Relaxed point defects in N5Mg3Ga3 (P2/m)

Each is one defect in a periodic cell, named by the atoms that it adds and removes. Nearby atoms may have rearranged, and its site needn't be the most stable one. Unless it was free, the lattice is the bulk crystal's, which may come from another functional.

One interstitial N atom (Ga24Mg24N41, charge +3), loosely relaxed in r2SCAN:
89
Lattice="5.7759 -6.5999 0.0004 5.7759 6.5999 0.0004 -1.9195 0 13.6431" pbc="T T T"
N 5.75 -3.321 0.014
N 2.88 -1.658 0.008
N 0.012 0.01 0.017
N 5.771 -0.012 0.017
N 2.881 1.635 0.017
N 8.661 1.652 0.014
N 5.772 3.286 0.017
N 8.397 -2.042 0.412
Mg 3.819 -3.275 1.002
Mg 3.835 -0.041 0.997
Mg 6.742 -4.963 1.109
Mg 9.81 0.296 1.099
Mg 6.737 1.641 1.097
Mg 4.035 2.982 1.123
Mg 6.743 4.934 1.107
Mg 6.356 -1.667 1.191
N 3.85 -3.311 3.024
N 3.849 0 3.023
N 9.616 -0.011 3.042
N 3.847 3.29 3.074
N 6.725 -4.967 3.159
N 6.716 -1.656 3.187
N 6.729 1.65 3.151
N 6.739 4.939 3.161
Ga 5.714 -3.333 3.645
Ga 2.916 -1.656 3.587
Ga 8.68 -1.655 3.583
Ga -0.041 -0.026 3.645
Ga 5.713 0.023 3.644
Ga 2.897 1.625 3.603
Ga 8.676 1.654 3.598
Ga 5.751 3.301 3.648
N 5.672 -3.31 5.633
N 2.946 -1.653 5.57
N 8.715 -1.654 5.58
N -0.103 -0.01 5.633
N 5.673 0 5.633
N 2.94 1.642 5.581
N 8.72 1.649 5.576
N 5.68 3.294 5.634
Mg 0.975 -1.656 5.724
Mg 6.737 -1.655 5.668
Mg 0.964 1.641 5.722
Mg 6.747 1.644 5.735
Ga 3.825 3.294 5.944
Ga 3.819 -3.298 5.966
Ga 3.822 -0.01 5.968
Ga 9.596 -0.002 5.954
Ga 5.813 -3.299 7.73
Ga 0.028 -0.009 7.731
Ga 5.812 -0.014 7.735
Ga 5.803 3.297 7.732
Mg 2.882 -1.653 8
Mg 8.66 -1.657 7.951
Mg 2.885 1.647 7.965
Mg 8.668 1.648 7.981
N 3.958 -3.3 8.051
N 0.909 -1.656 8.107
N 6.69 -1.658 8.119
N 3.955 -0.004 8.051
N 9.728 -0.005 8.056
N 0.91 1.643 8.102
N 6.692 1.645 8.096
N 3.953 3.294 8.054
Ga 3.902 -3.297 10.04
Ga 3.89 -0.01 10.038
Ga 9.687 0.007 10.04
Ga 3.909 3.275 10.04
Ga 0.935 -1.658 10.098
Ga 6.735 -1.659 10.103
Ga 0.954 1.636 10.081
Ga 6.733 1.656 10.073
N 2.903 -4.95 10.516
N 2.895 -1.656 10.508
N 2.9 1.637 10.526
N 2.915 4.941 10.521
N 5.79 -3.303 10.635
N 0.005 -0.003 10.646
N 5.787 -0.005 10.612
N 5.781 3.287 10.643
Mg 3.246 4.948 12.511
Mg 2.878 -4.953 12.564
Mg 5.593 -3.599 12.584
Mg 2.881 -1.651 12.566
Mg 5.597 0.285 12.563
Mg 2.89 1.642 12.58
Mg 0.017 -0.039 12.668
Mg 5.781 3.32 12.669
N 6.99 -1.291 13.315

One interstitial N atom (Ga24Mg24N41, charge -1), loosely relaxed in r2SCAN:
89
Lattice="5.7759 -6.5999 0.0004 5.7759 6.5999 0.0004 -1.9195 0 13.6431" pbc="T T T"
N 2.897 -1.666 0.015
N 2.895 1.664 0.017
N 0.172 -0.012 0.546
Mg 9.697 0.004 0.905
Mg 3.86 -3.296 0.977
Mg 6.731 -1.635 0.988
Mg 3.84 0 0.996
Mg 6.731 1.633 0.994
Mg 3.858 3.301 0.974
Mg 6.77 -4.849 1.098
Mg 6.777 4.84 1.104
N 3.865 -3.295 3.016
N 9.609 0.001 2.962
N 3.864 3.295 3.014
N 6.736 -1.646 3.074
N 3.862 -0.001 3.061
N 6.735 1.645 3.085
N 6.757 -4.921 3.2
N 6.756 4.921 3.201
Ga 8.689 -1.637 3.508
Ga -0.071 0.001 3.524
Ga 8.692 1.638 3.51
Ga 5.737 -3.259 3.589
Ga 2.94 -1.665 3.562
Ga 5.771 -0.005 3.577
Ga 2.939 1.663 3.56
Ga 5.733 3.262 3.588
Mg 0.958 -1.644 5.548
N 8.723 -1.644 5.461
N 8.726 1.646 5.465
N 5.683 -3.283 5.615
N 2.955 -1.662 5.581
N -0.106 -0.001 5.561
N 5.709 -0.003 5.606
Mg 0.957 1.642 5.55
N 2.955 1.66 5.581
N 5.679 3.284 5.613
Mg 6.786 -1.651 5.783
Mg 6.783 1.649 5.753
Ga 3.818 -3.353 5.949
Ga 3.852 -0.002 5.89
Ga 3.814 3.355 5.946
Ga 9.579 -0.001 5.968
Ga 5.814 -3.325 7.706
Ga 0.012 -0.002 7.712
Ga 5.802 0.001 7.733
Ga 5.813 3.32 7.696
Mg 2.88 -1.651 7.874
N 9.729 -0.001 7.931
Mg 2.881 1.65 7.865
N 3.954 -3.3 8.033
N 3.948 0 8.044
N 3.953 3.299 8.033
N 6.702 -1.656 8.071
N 0.92 -1.647 8.106
N 0.922 1.642 8.107
N 6.7 1.655 8.071
Mg 8.707 1.604 8.243
Mg 8.71 -1.605 8.253
Ga 3.903 -3.253 10.06
Ga 6.676 -1.663 10.094
Ga 0.952 -1.641 10.097
Ga 3.872 0 10.062
Ga 0.954 1.636 10.099
Ga 6.675 1.66 10.089
Ga 3.904 3.248 10.061
N 2.858 -4.898 10.422
N 2.859 4.893 10.428
N 2.898 -1.644 10.545
N 2.898 1.641 10.549
N 5.772 -3.311 10.622
N 5.768 -0.002 10.606
Ga 9.678 -0.001 10.624
N 5.773 3.306 10.623
N 0.081 -0.003 10.657
Mg 2.788 -4.772 12.538
Mg 2.891 -1.62 12.644
Mg 2.891 1.623 12.646
Mg 2.8 4.793 12.55
Mg 5.757 -3.321 12.678
Mg 5.804 0.002 12.668
N 9.387 0.019 12.663
Mg 5.756 3.319 12.679
Mg -0.038 -0.001 12.757
N 3.847 -3.281 13.635
N 6.731 -1.671 13.634
N 3.854 0.001 13.642
N 6.729 1.675 13.638
N 3.849 3.281 13.636

One interstitial N atom (Ga24Mg24N41, charge -3), relaxed in r2SCAN:
89
Lattice="5.7759 -6.5999 0.0004 5.7759 6.5999 0.0004 -1.9195 0 13.6431" pbc="T T T"
N 5.775 -3.299 0.007
N 2.902 -1.652 0.029
N 5.775 -0.005 0.006
N 8.681 1.633 0.075
N 2.906 1.663 0.076
Mg 6.74 -4.949 0.998
Mg 3.865 -3.292 0.978
Mg 6.712 -1.651 0.993
Mg 3.866 -0.013 0.978
Mg 6.739 1.646 0.996
Mg 9.682 -0.087 1.136
Mg 3.907 3.383 1.136
Mg 6.622 4.948 1.152
N 4.797 4.947 2.287
N 3.942 -3.265 3.019
N 3.944 -0.04 3.018
N 6.664 -5.073 3.091
N 6.749 -1.652 3.115
N 6.664 1.771 3.088
N 1.301 -1.651 3.303
Ga 8.774 -1.652 3.313
N 9.398 0.281 3.32
N 3.62 3.014 3.323
Ga -0.111 -0.174 3.364
Ga 5.664 3.47 3.367
Ga 5.782 -3.373 3.553
Ga 3.13 -1.652 3.632
Ga 5.785 0.072 3.554
Ga 2.773 1.38 3.575
Ga 8.548 1.914 3.576
Ga 9.56 0.065 5.369
Ga 3.783 3.23 5.37
Mg 1.032 -1.651 5.469
Mg 6.759 -1.651 5.476
N 8.714 -1.652 5.515
N 5.728 -3.319 5.601
N -0.138 -0.054 5.604
N 5.729 0.016 5.601
N 2.89 1.535 5.641
N 8.666 1.76 5.641
N 5.638 3.35 5.602
N 3.03 -1.652 5.659
Mg 0.918 1.577 5.711
Mg 6.694 1.719 5.72
Ga 3.894 -3.282 6.03
Ga 3.894 -0.022 6.03
Mg 8.735 -1.651 7.654
Ga -0.093 -0.059 7.651
Ga 5.683 3.358 7.652
Ga 5.875 -3.298 7.784
Ga 5.874 -0.006 7.786
Mg 8.677 1.613 7.874
Mg 2.899 1.683 7.871
Mg 2.873 -1.652 8.05
N 3.995 -3.308 8.082
N 0.887 -1.651 8.129
N 6.764 -1.652 8.138
N 3.994 0.004 8.082
N 0.903 1.592 8.091
N 6.679 1.704 8.09
N 9.685 -0.02 8.198
N 3.908 3.316 8.197
Ga 3.91 -3.331 10.105
Ga 0.905 -1.652 10.114
Ga 6.789 -1.652 10.144
Ga 3.909 0.028 10.105
Ga 9.649 -0.032 10.119
Ga 0.949 1.599 10.107
Ga 6.725 1.697 10.107
Ga 3.872 3.328 10.118
N 2.902 -1.652 10.507
N 2.881 -4.937 10.591
N 5.805 -3.316 10.631
N 5.805 0.013 10.629
N 2.88 1.633 10.592
N 0.008 -0.009 10.695
N 5.783 3.306 10.695
N 2.888 4.948 10.702
Mg 2.896 -1.652 12.622
Mg 2.885 -4.981 12.678
Mg 5.814 -3.308 12.702
Mg -0.003 -0.021 12.73
Mg 5.814 0.004 12.701
Mg 2.885 1.677 12.678
Mg 5.772 3.318 12.729
Mg 2.902 4.949 12.74
N 3.881 -6.562 13.634
N 6.694 -1.652 13.642
N 3.88 3.259 13.632

One interstitial N atom (Ga24Mg24N41, charge +2, atomic moments summing to 0.7 μB), loosely relaxed in r2SCAN:
89
Lattice="5.7759 -6.5999 0.0004 5.7759 6.5999 0.0004 -1.9195 0 13.6431" pbc="T T T"
N 5.75 -3.319 0.014
N 2.886 -1.657 0.01
N 0.019 0.01 0.018
N 5.775 -0.011 0.02
N 2.888 1.63 0.017
N 8.661 1.656 0.014
N 5.772 3.291 0.019
N 8.442 -1.995 0.478
Mg 3.826 -3.287 0.989
Mg 3.835 -0.032 0.99
Mg 6.743 -4.965 1.092
Mg 9.783 0.246 1.061
Mg 6.746 1.642 1.083
Mg 3.998 3.035 1.105
Mg 6.747 4.94 1.088
Mg 6.42 -1.673 1.166
N 3.848 -3.316 3.027
N 3.852 -0.007 3.029
N 9.618 -0.024 3.031
N 3.858 3.274 3.081
N 6.728 -4.968 3.159
N 6.714 -1.66 3.19
N 6.736 1.646 3.152
N 6.742 4.939 3.158
Ga 5.713 -3.332 3.635
Ga 2.92 -1.661 3.579
Ga 8.682 -1.671 3.572
Ga -0.045 -0.026 3.625
Ga 5.718 0.017 3.636
Ga 2.903 1.623 3.598
Ga 8.683 1.641 3.585
Ga 5.75 3.295 3.639
N 5.672 -3.311 5.638
N 2.945 -1.659 5.569
N 8.716 -1.658 5.572
N -0.104 -0.011 5.627
N 5.674 -0.002 5.638
N 2.939 1.635 5.584
N 8.72 1.643 5.571
N 5.683 3.294 5.637
Mg 0.974 -1.654 5.704
Mg 6.739 -1.656 5.658
Mg 0.963 1.639 5.698
Mg 6.748 1.642 5.73
Ga 3.826 3.291 5.938
Ga 3.818 -3.305 5.963
Ga 3.822 -0.016 5.968
Ga 9.594 -0.008 5.956
Ga 5.811 -3.295 7.73
Ga 0.029 -0.004 7.732
Ga 5.808 -0.014 7.743
Ga 5.801 3.299 7.727
Mg 2.877 -1.656 8.005
Mg 8.658 -1.658 7.98
N 3.947 -0.006 8.05
N 9.726 -0.004 8.047
Mg 2.879 1.645 7.96
Mg 8.665 1.648 7.994
N 3.95 3.29 8.049
N 3.956 -3.301 8.055
N 0.905 -1.653 8.111
N 6.688 -1.655 8.132
N 0.906 1.648 8.112
N 6.689 1.648 8.097
Ga 3.885 -0.003 10.047
Ga 9.685 0.008 10.044
Ga 3.905 3.276 10.044
Ga 3.902 -3.293 10.053
Ga 0.928 -1.653 10.108
Ga 6.73 -1.643 10.123
Ga 0.947 1.644 10.099
Ga 6.722 1.659 10.083
N 2.898 -4.947 10.515
N 2.888 -1.653 10.513
N 2.892 1.641 10.532
N 2.918 4.945 10.509
N 0 0.002 10.647
N 5.771 0.01 10.605
N 5.776 3.293 10.646
N 5.786 -3.293 10.651
Mg 3.206 4.956 12.525
Mg 2.884 -4.947 12.585
Mg 5.62 -3.557 12.622
Mg 2.883 -1.655 12.586
Mg 5.631 0.248 12.581
Mg 2.885 1.641 12.601
Mg 0.022 -0.025 12.684
Mg 5.789 3.315 12.684
N 6.957 -1.323 13.214

One interstitial N atom (Ga24Mg24N41, charge -2, atomic moments summing to 0.8 μB), loosely relaxed in r2SCAN:
89
Lattice="5.7759 -6.5999 0.0004 5.7759 6.5999 0.0004 -1.9195 0 13.6431" pbc="T T T"
N 2.921 -1.652 0.018
N 8.665 -1.652 0.064
N 8.707 1.63 0.062
N 2.931 1.666 0.062
Mg 6.755 -4.949 0.983
Mg 3.886 -3.302 0.966
Mg 6.72 -1.652 1.006
Mg 3.886 -0.002 0.966
Mg 6.755 1.645 0.983
Mg 9.735 -0.078 1.124
Mg 3.959 3.373 1.123
Mg 6.726 4.948 1.077
N 5.002 4.947 2.287
N 3.91 -3.3 3.013
N 3.908 -0.004 3.013
N 6.651 -5.055 3.073
N 6.671 -1.651 3.13
N 6.652 1.751 3.072
N 1.278 -1.652 3.316
N 9.383 0.176 3.292
N 3.607 3.12 3.291
Ga 8.627 -1.652 3.434
Ga -0.094 -0.141 3.438
Ga 5.682 3.437 3.438
Ga 5.75 -3.382 3.572
Ga 3.132 -1.652 3.598
Ga 5.748 0.08 3.572
Ga 2.76 1.447 3.56
Ga 8.536 1.849 3.561
Ga 9.547 0.053 5.44
Ga 3.771 3.244 5.439
Mg 1.025 -1.652 5.527
N 8.67 -1.652 5.54
N 5.701 -3.332 5.606
N 3.019 -1.652 5.611
Mg 6.703 -1.652 5.556
N -0.144 -0.047 5.583
N 5.702 0.028 5.606
N 2.882 1.551 5.612
N 8.658 1.745 5.613
N 5.632 3.343 5.583
Mg 0.916 1.586 5.764
Mg 6.692 1.71 5.767
Ga 3.866 -3.285 6.021
Ga 3.866 -0.018 6.021
Mg 8.707 -1.652 7.687
Ga -0.092 -0.056 7.665
Ga 5.684 3.352 7.666
Ga 5.848 -3.301 7.787
Ga 5.848 -0.004 7.789
Mg 8.669 1.618 7.909
Mg 2.893 1.679 7.907
N 3.976 -3.307 8.076
N 0.888 -1.652 8.098
Mg 2.874 -1.652 8.083
N 6.737 -1.652 8.124
N 3.976 0.004 8.076
N 0.895 1.596 8.077
N 6.671 1.7 8.078
N 9.679 -0.021 8.17
N 3.903 3.318 8.17
Ga 3.908 -3.33 10.111
Ga 0.908 -1.652 10.105
Ga 6.781 -1.652 10.132
Ga 3.908 0.027 10.111
Ga 9.647 -0.031 10.108
Ga 0.944 1.607 10.103
Ga 6.72 1.689 10.104
Ga 3.87 3.327 10.108
N 2.898 -1.651 10.497
N 2.878 -4.94 10.567
N 5.803 -3.311 10.632
N 5.803 0.007 10.632
N 2.877 1.637 10.567
N 0.006 -0.01 10.665
N 5.782 3.306 10.665
N 2.884 4.948 10.677
Mg 2.919 -1.652 12.619
Mg 2.907 -4.98 12.66
Mg 5.841 -3.301 12.713
Mg 0.024 -0.006 12.701
Mg 5.842 -0.002 12.713
Mg 2.907 1.677 12.66
Mg 5.8 3.302 12.702
Mg 2.939 4.948 12.722
N 3.878 -3.295 13.64
N -1.865 0.038 13.608
N 3.878 -0.009 13.64
N 3.911 3.258 13.608

One interstitial Mg atom (Ga24Mg25N40, charge +2), loosely relaxed in r2SCAN:
89
Lattice="5.7759 -6.5999 0.0004 5.7759 6.5999 0.0004 -1.9195 0 13.6431" pbc="T T T"
N 5.74 3.358 0.142
N 5.74 6.536 0.143
N 8.715 -1.653 0.16
Mg 3.892 -3.277 0.929
Mg 3.892 -0.027 0.929
Mg 9.489 0.248 0.931
Mg 3.714 3.047 0.931
Mg 6.701 -4.98 1.026
Mg 6.701 1.675 1.026
Mg 7.054 4.948 0.955
Mg 6.735 -1.652 1.06
Mg 4.844 4.948 1.885
N 3.838 -3.311 2.988
N 9.677 -0.064 2.982
N 3.839 0.007 2.988
N 3.901 3.359 2.981
N 6.677 4.948 3.031
N 6.754 -4.92 3.117
N 6.755 1.616 3.117
N 6.713 -1.652 3.166
Ga 2.907 -1.651 3.548
Ga 5.713 -3.306 3.603
Ga 8.612 -1.652 3.638
Ga 5.714 0.003 3.603
Ga 8.697 1.637 3.551
Ga 2.921 1.659 3.551
Ga 0.027 0.07 3.679
Ga 5.803 3.226 3.679
N 2.929 -1.652 5.521
N 8.733 1.634 5.525
N 2.956 1.662 5.524
N 5.661 -3.308 5.622
N 8.718 -1.652 5.599
N -0.076 0.007 5.634
N 5.661 0.005 5.622
N 5.701 3.291 5.634
Mg 6.719 -1.651 5.689
Mg 0.975 -1.651 5.834
Mg 6.768 1.629 5.787
Mg 0.993 1.669 5.785
Ga 3.802 -3.303 5.958
Ga 3.802 0 5.958
Ga 9.617 0.011 5.972
Ga 3.842 3.284 5.972
Ga 5.792 -3.29 7.733
Ga 5.792 -0.013 7.733
Ga 0.023 0.011 7.796
Ga 5.8 3.287 7.797
Mg 8.645 -1.652 7.931
N 3.943 -3.305 8.05
N 0.916 -1.651 8.091
Mg 2.895 -1.652 8.089
N 6.683 -1.651 8.114
N 3.943 0.001 8.05
N 9.718 -0.011 8.054
N 6.69 1.635 8.1
Mg 8.667 1.644 8.092
N 0.914 1.663 8.099
Mg 2.891 1.652 8.092
N 3.943 3.308 8.053
Ga 3.91 -3.301 10.086
Ga 0.939 -1.651 10.116
Ga 6.727 -1.652 10.113
Ga 3.91 -0.002 10.086
Ga 9.658 -0.029 10.083
Ga 6.706 1.632 10.12
Ga 0.93 1.665 10.118
Ga 3.883 3.325 10.083
N 2.895 -4.957 10.501
N 2.894 -1.651 10.495
N 2.894 1.654 10.501
N 5.78 -3.291 10.636
N -0.006 0.001 10.593
N 5.781 -0.012 10.636
N 5.771 3.296 10.593
N 2.887 4.948 10.584
Mg 2.912 -4.926 12.591
Mg 2.948 -1.652 12.594
Mg 0.002 -0.002 12.627
Mg 2.912 1.621 12.591
Mg 5.778 3.297 12.627
Mg 5.75 -3.301 12.673
Mg 5.75 -0.003 12.674
Mg 2.883 4.948 12.701
N 1.043 -1.652 13.541
N 3.874 -3.311 13.631
N 3.874 0.006 13.631
N 0.932 1.582 13.57
N 6.708 1.713 13.571

One interstitial Ga atom (Ga25Mg24N40, charge +3), loosely relaxed in r2SCAN:
89
Lattice="5.7759 -6.5999 0.0004 5.7759 6.5999 0.0004 -1.9195 0 13.6431" pbc="T T T"
N 2.819 1.574 0.129
N 5.804 6.521 0.15
N 2.731 -1.628 0.178
Mg 4.106 -0.013 0.913
Ga 6.561 4.737 0.865
Mg 6.536 -4.718 0.966
Mg 3.799 -3.304 0.976
Mg 6.742 -1.648 0.983
Mg 9.593 -0.034 0.998
Mg 6.765 1.594 1.007
Mg 3.778 3.265 1
Mg 1.926 -0.004 1.953
N 6.736 4.942 2.904
N 3.86 -3.388 3.007
N 3.768 -0.036 2.96
N 9.57 -0.038 3.03
N 0.98 1.55 3.037
N 3.848 3.304 3.029
N 6.699 -1.699 3.08
N 6.702 1.62 3.092
Ga 5.732 -3.356 3.596
Ga 2.966 -1.787 3.6
Ga 8.643 -1.676 3.565
Ga -0.157 -0.043 3.647
Ga 5.709 -0.04 3.587
Ga 8.649 1.602 3.566
Ga 2.956 1.707 3.642
Ga 5.724 3.274 3.585
N 2.917 -1.698 5.524
N 5.662 -3.36 5.586
N 8.683 -1.681 5.559
N -0.115 -0.052 5.591
N 5.631 -0.038 5.576
N 2.931 1.63 5.576
N 8.687 1.612 5.56
N 5.676 3.295 5.574
Mg 6.708 -1.689 5.714
Mg 6.708 1.616 5.697
Mg 0.958 1.598 5.781
Mg 0.971 -1.68 5.858
Ga 9.57 -0.037 5.945
Ga 3.805 -3.346 5.958
Ga 3.786 -0.046 5.968
Ga 3.824 3.294 5.951
Ga 5.779 -3.336 7.735
Ga 5.774 -0.035 7.727
Ga -0.013 -0.031 7.766
Ga 5.78 3.258 7.753
N 3.929 -3.342 8.035
Mg 8.631 -1.68 7.975
N 3.922 -0.031 8.031
N 9.697 -0.033 8.044
Mg 2.874 1.63 8.009
Mg 8.632 1.614 7.965
N 3.933 3.28 8.041
N 0.894 -1.679 8.079
Mg 2.879 -1.689 8.115
N 6.659 -1.685 8.069
N 0.893 1.609 8.078
N 6.662 1.613 8.074
Ga 3.886 -3.359 10.062
Ga 0.903 -1.677 10.098
Ga 6.689 -1.685 10.071
Ga 3.89 -0.013 10.062
Ga 9.646 -0.032 10.062
Ga 0.918 1.613 10.09
Ga 6.694 1.609 10.075
Ga 3.875 3.285 10.059
N 2.869 -1.681 10.463
N 2.87 1.629 10.502
N 8.642 1.61 10.51
N 2.864 4.923 10.507
N 5.765 -3.339 10.601
N -0.021 -0.031 10.642
N 5.764 -0.035 10.59
N 5.762 3.268 10.602
Mg 2.966 -1.663 12.522
Mg 2.812 -4.943 12.576
Mg 5.762 -3.306 12.63
Mg 5.794 -0.025 12.624
Mg 2.891 1.64 12.576
Mg 5.784 3.231 12.623
Mg 2.794 4.928 12.572
Mg -0.032 0.002 12.7
N 3.891 -0.012 13.545
N 3.775 -3.262 13.552
N 6.731 -1.686 13.623
N 6.739 1.628 13.623
N 3.819 3.261 13.626

One interstitial Ga atom (Ga25Mg24N40, charge +1), loosely relaxed in r2SCAN:
89
Lattice="5.7759 -6.5999 0.0004 5.7759 6.5999 0.0004 -1.9195 0 13.6431" pbc="T T T"
Mg 6.643 -5.044 0.87
Mg 3.85 -3.301 0.923
Mg 6.643 -1.557 0.87
Mg 3.847 0.008 0.918
Mg 9.623 -0.01 0.918
Mg 3.967 3.298 0.853
Mg 6.733 1.652 0.97
Mg 6.733 4.946 0.97
Ga 7.685 -3.301 2.169
N 3.824 -3.301 2.986
N 3.879 -0.034 2.991
N 9.656 0.032 2.991
N 6.738 1.643 3.086
N 3.854 3.298 3.062
N 6.737 4.954 3.086
N 6.745 -4.943 3.192
N 6.745 -1.659 3.19
Ga 2.903 -1.659 3.534
Ga 8.68 1.657 3.535
Ga -0.035 -0.023 3.608
Ga 5.741 0.021 3.609
Ga 5.787 3.299 3.597
Ga 5.594 -3.301 3.714
Ga 8.778 -1.53 3.67
Ga 3.001 1.528 3.67
N 2.944 -1.655 5.527
N 8.72 1.652 5.528
N 8.736 -1.634 5.602
N -0.094 -0.002 5.617
N 5.682 -0.001 5.617
N 2.96 1.632 5.603
N 5.694 3.299 5.61
N 5.652 -3.301 5.658
Mg 6.751 -1.655 5.746
Mg 0.975 1.652 5.743
Mg 0.983 -1.646 5.758
Mg 6.758 1.643 5.758
Ga 3.78 -3.301 6.003
Ga 3.831 -0.038 5.997
Ga 9.607 0.035 5.998
Ga 3.838 3.299 5.969
Ga 5.809 3.299 7.733
Ga 5.793 -3.301 7.765
Ga 0.035 0.004 7.751
Ga 5.811 -0.006 7.752
N 3.956 -0.01 8.047
N 9.732 0.007 8.047
N 3.959 3.299 8.038
N 3.942 -3.301 8.061
N 0.917 -1.652 8.08
Mg 2.889 -1.652 8.118
N 6.694 -1.656 8.09
Mg 8.672 -1.649 8.056
Mg 2.896 1.647 8.052
N 6.693 1.65 8.081
Mg 8.665 1.65 8.118
N 0.918 1.654 8.09
Ga 3.908 -3.301 10.118
Ga 0.925 -1.656 10.095
Ga 6.717 -1.656 10.115
Ga 3.907 0.002 10.08
Ga 9.683 -0.004 10.081
Ga 0.942 1.653 10.115
Ga 6.701 1.653 10.095
Ga 3.911 3.298 10.071
N 2.884 -4.958 10.464
N 2.884 -1.645 10.464
N 2.903 1.651 10.464
N 2.903 4.946 10.464
N 5.786 -3.301 10.617
N 0.008 -0.005 10.579
N 5.784 0.002 10.579
N 5.784 3.299 10.606
Mg 2.839 -4.953 12.564
Mg 2.839 -1.649 12.565
Mg 0.02 -0.026 12.621
Mg 5.796 0.025 12.622
Mg 2.914 1.629 12.564
Mg 2.914 4.969 12.564
Mg 5.777 -3.301 12.695
Mg 5.78 3.299 12.66
N 3.777 -3.301 13.5
N 6.779 -1.609 13.525
N 1.004 1.607 13.524
N 0.955 -1.651 13.616
N 3.846 0.017 13.566
N 9.622 -0.019 13.567
N 6.731 1.649 13.616
N 3.876 3.299 13.579

One interstitial Ga atom (Ga25Mg24N40, charge +2, atomic moments summing to 0.6 μB), loosely relaxed in r2SCAN:
89
Lattice="5.7759 -6.5999 0.0004 5.7759 6.5999 0.0004 -1.9195 0 13.6431" pbc="T T T"
N 2.815 1.573 0.137
N 5.798 6.523 0.14
N 2.736 -1.63 0.169
Mg 4.109 -0.017 0.916
Ga 6.555 4.728 0.876
Mg 6.528 -4.717 0.971
Mg 3.795 -3.302 0.979
Mg 6.737 -1.648 0.99
Mg 9.595 -0.036 1.002
Mg 6.761 1.598 1.013
Mg 3.781 3.263 1.002
Mg 1.921 -0.011 1.957
N 6.735 4.948 2.931
N 3.86 -3.389 3.013
N 3.766 -0.036 2.964
N 9.565 -0.036 3.037
N 0.979 1.549 3.043
N 3.845 3.306 3.035
N 6.701 -1.699 3.091
N 6.699 1.622 3.103
Ga 5.734 -3.36 3.588
Ga 2.959 -1.788 3.598
Ga 8.642 -1.675 3.563
Ga -0.158 -0.045 3.649
Ga 5.706 -0.04 3.574
Ga 8.647 1.604 3.562
Ga 2.954 1.705 3.639
Ga 5.725 3.281 3.579
N 2.922 -1.699 5.532
N 5.664 -3.361 5.59
N 8.684 -1.68 5.567
N -0.117 -0.049 5.605
N 5.634 -0.038 5.578
N 2.933 1.631 5.582
N 8.688 1.613 5.566
N 5.676 3.295 5.583
Mg 6.708 -1.689 5.699
Mg 6.708 1.617 5.683
Mg 0.973 -1.678 5.85
Mg 0.96 1.598 5.774
Ga 9.568 -0.035 5.947
Ga 3.807 -3.346 5.957
Ga 3.787 -0.047 5.964
Ga 3.824 3.294 5.952
Ga 5.782 -3.336 7.731
Ga 5.776 -0.034 7.717
Ga 5.781 3.259 7.749
Ga -0.013 -0.031 7.764
N 3.932 -3.343 8.034
Mg 8.631 -1.679 7.977
N 3.925 -0.03 8.028
N 9.696 -0.032 8.047
Mg 2.875 1.629 8.011
Mg 8.632 1.615 7.968
N 3.933 3.281 8.041
N 0.895 -1.679 8.079
Mg 2.881 -1.689 8.119
N 6.659 -1.684 8.067
N 0.894 1.611 8.078
N 6.662 1.612 8.071
Ga 3.889 -3.359 10.065
Ga 0.906 -1.676 10.104
Ga 6.689 -1.685 10.072
Ga 3.894 -0.013 10.064
Ga 9.645 -0.032 10.068
Ga 0.919 1.612 10.092
Ga 6.695 1.61 10.075
Ga 3.875 3.285 10.064
N 2.877 -1.681 10.453
N 2.873 1.628 10.491
N 8.642 1.612 10.504
N 2.863 4.924 10.501
N 5.769 -3.338 10.601
N -0.021 -0.03 10.639
N 5.768 -0.035 10.589
N 5.763 3.267 10.597
Mg 2.958 -1.662 12.517
Mg 2.813 -4.945 12.573
Mg 5.763 -3.309 12.632
Mg 5.795 -0.024 12.625
Mg 2.889 1.633 12.567
Mg 5.783 3.232 12.62
Mg 2.794 4.926 12.569
Mg -0.031 0 12.701
N 3.774 -3.261 13.547
N 3.892 -0.012 13.54
N 6.729 -1.686 13.622
N 6.738 1.628 13.622
N 3.813 3.256 13.604
